Relaxed structures: Fm-3m Pd(100) on P4/nmm LiOH(001)

8 cells of Pd(100) on 5 of LiOH(001), with [010] along [120]; the film is strained by +0.5% and +0.5% in the plane and −0.8% along its normal. The learned potential PET-MAD placed the film on the substrate, for up to three pairs of terminations. DFT then relaxed up to 6 Å on each side of the interface, with the rest of the substrate held and the rest of the film rigid, and the same atoms of each slab alone.

The interface (H50Li50O50Pd48), relaxed in r2SCAN+rVV10:
198
Lattice="3.5046 7.0091 0 -7.0091 3.5046 0 0 0 44.8" pbc="T T F"
H -0.001 1.744 6.985
H -3.505 5.248 6.985
H -0.001 5.248 6.985
H -3.505 8.753 6.985
H 0 8.753 6.985
O 0.003 1.748 7.941
O -3.501 5.253 7.941
O 0.003 5.253 7.941
O -3.501 8.757 7.941
O 0.003 8.757 7.941
Li -1.751 1.75 8.781
Li -3.503 3.501 8.782
Li 0.002 3.501 8.782
Li -5.255 5.254 8.781
Li -1.751 5.254 8.781
Li 1.754 5.254 8.781
Li -3.503 7.006 8.782
Li 0.002 7.006 8.782
Li -1.751 8.759 8.781
Li -3.503 10.51 8.782
O -5.253 3.502 9.624
O -1.749 3.502 9.624
O -5.253 7.006 9.624
O -1.749 7.006 9.624
O 1.756 7.006 9.624
H -5.268 3.493 10.584
H -1.763 3.493 10.584
H 1.741 3.493 10.584
H -1.763 6.997 10.584
H 1.742 6.997 10.584
H -0.009 1.746 11.061
H -3.513 5.251 11.061
H -0.009 5.251 11.061
H -3.513 8.755 11.061
H -0.009 8.755 11.061
O -3.505 1.752 12.021
O 0 1.752 12.021
O -3.505 5.257 12.021
O 0 5.257 12.021
O -3.505 8.761 12.021
Li 0 0 12.863
Li -1.752 1.752 12.863
Li -3.505 3.505 12.863
Li 0 3.505 12.863
Li -5.257 5.257 12.863
Li -1.752 5.257 12.863
Li 1.752 5.257 12.863
Li -3.505 7.009 12.863
Li 0 7.009 12.863
Li -1.752 8.761 12.863
O -5.257 3.505 13.705
O -1.752 3.505 13.705
O 1.752 3.505 13.705
O -1.752 7.009 13.705
O 1.752 7.009 13.705
H -5.257 3.505 14.669
H -1.752 3.505 14.669
H 1.752 3.505 14.669
H -1.752 7.009 14.669
H 1.752 7.009 14.669
H -3.505 1.752 15.143
H 0 1.752 15.143
H -3.505 5.257 15.143
H 0 5.257 15.143
H -3.505 8.761 15.143
O -3.505 1.752 16.107
O 0 1.752 16.107
O -3.505 5.257 16.107
O 0 5.257 16.107
O -3.505 8.761 16.107
Li 0 0 16.949
Li -1.752 1.752 16.949
Li -3.505 3.505 16.949
Li 0 3.505 16.949
Li -5.257 5.257 16.949
Li -1.752 5.257 16.949
Li 1.752 5.257 16.949
Li -3.505 7.009 16.949
Li 0 7.009 16.949
Li -1.752 8.761 16.949
O -5.257 3.505 17.792
O -1.752 3.505 17.792
O 1.752 3.505 17.792
O -1.752 7.009 17.792
O 1.752 7.009 17.792
H -5.257 3.505 18.756
H -1.752 3.505 18.756
H 1.752 3.505 18.756
H -1.752 7.009 18.756
H 1.752 7.009 18.756
H -3.505 1.752 19.23
H 0 1.752 19.23
H -3.505 5.257 19.23
H 0 5.257 19.23
H -3.505 8.761 19.23
O -3.505 1.752 20.194
O 0 1.752 20.194
O -3.505 5.257 20.194
O 0 5.257 20.194
O -3.505 8.761 20.194
Li 0 0 21.036
Li -1.752 1.752 21.036
Li -3.505 3.505 21.036
Li 0 3.505 21.036
Li -5.257 5.257 21.036
Li -1.752 5.257 21.036
Li 1.752 5.257 21.036
Li -3.505 7.009 21.036
Li 0 7.009 21.036
Li -1.752 8.761 21.036
O -5.257 3.505 21.878
O -1.752 3.505 21.878
O 1.752 3.505 21.878
O -1.752 7.009 21.878
O 1.752 7.009 21.878
H -1.838 3.464 22.834
H -5.294 3.584 22.835
H -1.713 6.924 22.834
H -5.176 7.048 22.835
H 1.747 7.012 22.837
H -3.845 1.935 23.295
H 0.209 2.103 23.305
H -0.183 4.896 23.301
H -3.503 5.266 23.331
H -3.143 8.555 23.304
O -3.605 1.828 24.22
O 0.097 1.864 24.229
O -0.069 5.138 24.224
O -3.38 8.672 24.228
O -3.496 5.258 24.291
Li -1.753 1.771 24.822
Li -6.975 3.513 24.817
Li 1.777 5.232 24.817
Li -0.009 6.991 24.82
Li -3.578 3.53 25.132
Li -1.77 5.169 25.138
Li -5.216 5.339 25.149
Li -3.407 6.977 25.15
Li 0.01 3.502 25.333
Li -1.737 8.756 25.327
O 1.765 7.004 25.532
O -1.821 3.433 25.946
O -5.311 3.577 25.952
O -1.668 6.928 25.956
O -5.168 7.077 25.968
H 1.765 7.008 26.506
H -2.072 2.859 26.7
H -5.905 3.81 26.696
H 2.087 4.18 26.698
H -1.081 6.678 26.7
Pd -4.288 3.455 28.225
Pd -1.681 4.47 28.231
Pd -5.307 6.062 28.219
Pd -2.696 7.08 28.227
Pd -0.887 1.73 28.349
Pd 0.908 5.301 28.352
Pd 0.043 7.875 28.351
Pd -3.527 9.669 28.351
Pd -2.632 2.681 30.222
Pd 0.012 3.515 30.214
Pd -6.079 4.409 30.219
Pd -3.494 5.268 30.179
Pd -0.907 6.13 30.224
Pd -4.354 7.853 30.221
Pd -1.741 8.773 30.215
Pd 1.764 7.021 30.277
Pd -0.87 1.774 32.13
Pd -4.364 3.517 32.139
Pd -1.742 4.398 32.139
Pd 0.894 5.257 32.13
Pd -5.245 6.138 32.139
Pd -2.624 7.02 32.139
Pd 0.001 7.891 32.13
Pd -3.482 9.655 32.13
Pd -2.617 2.639 34.049
Pd 0.011 3.516 34.049
Pd -6.122 4.392 34.049
Pd -3.493 5.268 34.049
Pd -0.865 6.144 34.049
Pd 1.764 7.02 34.049
Pd -4.37 7.896 34.049
Pd -1.741 8.773 34.049
Pd -0.866 1.763 35.963
Pd -4.37 3.515 35.963
Pd -1.742 4.391 35.963
Pd 0.887 5.267 35.963
Pd -5.246 6.143 35.963
Pd -2.618 7.019 35.963
Pd 0.011 7.896 35.963
Pd -3.494 9.648 35.963
Pd -2.619 2.639 37.866
Pd 0.01 3.515 37.866
Pd -6.123 4.392 37.866
Pd -3.495 5.268 37.866
Pd -0.866 6.144 37.866
Pd 1.762 7.02 37.866
Pd -4.371 7.896 37.866
Pd -1.743 8.772 37.866

The strained slab of Fm-3m Pd(100) alone (Pd48), relaxed in r2SCAN+rVV10:
48
Lattice="3.5046 7.0091 0 -7.0091 3.5046 0 0 0 23.04" pbc="T T F"
Pd -0.867 1.764 6.743
Pd -4.369 3.515 6.745
Pd -1.74 4.393 6.744
Pd 0.889 5.267 6.744
Pd -5.246 6.143 6.744
Pd -2.618 7.021 6.745
Pd 0.011 7.895 6.744
Pd -3.492 9.65 6.744
Pd -2.617 2.638 8.659
Pd 0.011 3.515 8.659
Pd -6.122 4.391 8.659
Pd -3.493 5.267 8.659
Pd -0.864 6.143 8.659
Pd 1.764 7.019 8.659
Pd -4.369 7.896 8.659
Pd -1.741 8.772 8.659
Pd -0.865 1.762 10.57
Pd -4.369 3.514 10.569
Pd -1.741 4.391 10.569
Pd 0.888 5.266 10.57
Pd -5.246 6.142 10.569
Pd -2.618 7.019 10.569
Pd 0.011 7.894 10.57
Pd -3.493 9.648 10.57
Pd -2.617 2.638 12.478
Pd 0.011 3.514 12.478
Pd -6.122 4.39 12.478
Pd -3.493 5.266 12.478
Pd -0.865 6.142 12.478
Pd 1.764 7.018 12.478
Pd -4.369 7.894 12.478
Pd -1.741 8.771 12.478
Pd -0.865 1.761 14.392
Pd -4.37 3.513 14.392
Pd -1.741 4.389 14.392
Pd 0.887 5.265 14.392
Pd -5.246 6.141 14.392
Pd -2.618 7.018 14.392
Pd 0.011 7.894 14.392
Pd -3.494 9.646 14.392
Pd -2.618 2.637 16.294
Pd 0.01 3.514 16.294
Pd -6.123 4.39 16.294
Pd -3.495 5.266 16.294
Pd -0.866 6.142 16.294
Pd 1.762 7.018 16.294
Pd -4.371 7.894 16.294
Pd -1.742 8.77 16.294
